Relaxed crystal structures

Sr2MgAg2 (C2/c), relaxed in r2SCAN:
{"group": "C2/c", "cell": {"a": 11.224, "b": 6.306, "c": 8.569, "beta": 103.95}, "sites": [["Sr", "8f", 0.1479, 0.1397, 0.1467], ["Mg", "4e", 0, 0.6268, 0.25], ["Ag", "8f", 0.1375, 0.3589, 0.5028]]}

SrAg2 (Imma), relaxed in OFR2:
{"group": "Imma", "cell": {"a": 4.783, "b": 7.608, "c": 8.149}, "sites": [["Sr", "4e", 0, 0.25, 0.0457], ["Ag", "8h", 0, 0.0565, 0.6632]]}

SrMg2Ag4 (I4/mmm), relaxed in r2SCAN:
{"group": "I4/mmm", "cell": {"a": 7.226, "c": 5.704}, "sites": [["Sr", "2a", 0, 0, 0], ["Mg", "4d", 0, 0.5, 0.25], ["Ag", "8h", 0.3064, 0.3064, 0]]}

Sr2Ag3 (Cmcm), relaxed in r2SCAN:
{"group": "Cmcm", "cell": {"a": 4.228, "b": 28.88, "c": 4.726}, "sites": [["Sr", "4c", 0, 0.0708, 0.25], ["Sr", "4c", 0, 0.797, 0.25], ["Ag", "4c", 0, 0.3822, 0.25], ["Ag", "4c", 0, 0.4765, 0.25], ["Ag", "4c", 0, 0.6711, 0.25]]}

Mg7Ag2 (P-3m1), relaxed in r2SCAN:
{"group": "P-3m1", "cell": {"a": 4.84, "c": 8.961}, "sites": [["Mg", "1a", 0, 0, 0], ["Mg", "2c", 0, 0, 0.3308], ["Mg", "2d", "1/3", "2/3", 0.1874], ["Mg", "2d", "1/3", "2/3", 0.5541], ["Ag", "2d", "1/3", "2/3", 0.866]]}

Mg7Ag2 (C2/m), relaxed in r2SCAN:
{"group": "C2/m", "cell": {"a": 8.428, "b": 4.796, "c": 8.888, "beta": 91.29}, "sites": [["Mg", "2a", 0, 0, 0], ["Mg", "4i", 0.6667, 0, 0.8831], ["Mg", "4i", 0.0002, 0, 0.6738], ["Mg", "4i", 0.6667, 0, 0.5392], ["Ag", "4i", 0.3331, 0, 0.7864]]}

Mg7Zn2 (C2/m), no spin, relaxed in r2SCAN:
{"group": "C2/m", "cell": {"a": 11.222, "b": 3.274, "c": 10.426, "beta": 107.42}, "sites": [["Mg", "2a", 0, 0, 0], ["Mg", "4i", 0.6758, 0, 0.8794], ["Mg", "4i", -0.0227, 0, 0.6622], ["Mg", "4i", 0.6843, 0, 0.5866], ["Zn", "4i", 0.3455, 0, 0.7967]]}

SrMgAg2 (P63/mmc), relaxed in r2SCAN:
{"group": "P6_3/mmc", "cell": {"a": 4.755, "c": 10.668}, "sites": [["Sr", "2c", "1/3", "2/3", 0.25], ["Mg", "2a", 0, 0, 0], ["Ag", "4f", "1/3", "2/3", 0.5524]]}

SrMgAg2 (Pnma), relaxed in r2SCAN:
{"group": "Pnma", "cell": {"a": 7.819, "b": 7.291, "c": 7.151}, "sites": [["Sr", "4c", 0.0141, 0.25, 0.1651], ["Mg", "4c", 0.3614, 0.25, 0.8259], ["Ag", "8d", 0.1684, 0.0581, 0.5584]]}

SrMgAg2 (Pna21), relaxed in r2SCAN:
{"group": "Pna2_1", "cell": {"a": 7.876, "b": 6.702, "c": 7.512}, "sites": [["Sr", "4a", -0.0084, 0.1455, 0.23], ["Mg", "4a", 0.3554, 0.8516, 0.3318], ["Ag", "4a", 0.151, 0.6431, 0.1018], ["Ag", "4a", 0.1729, 0.5064, 0.4738]]}
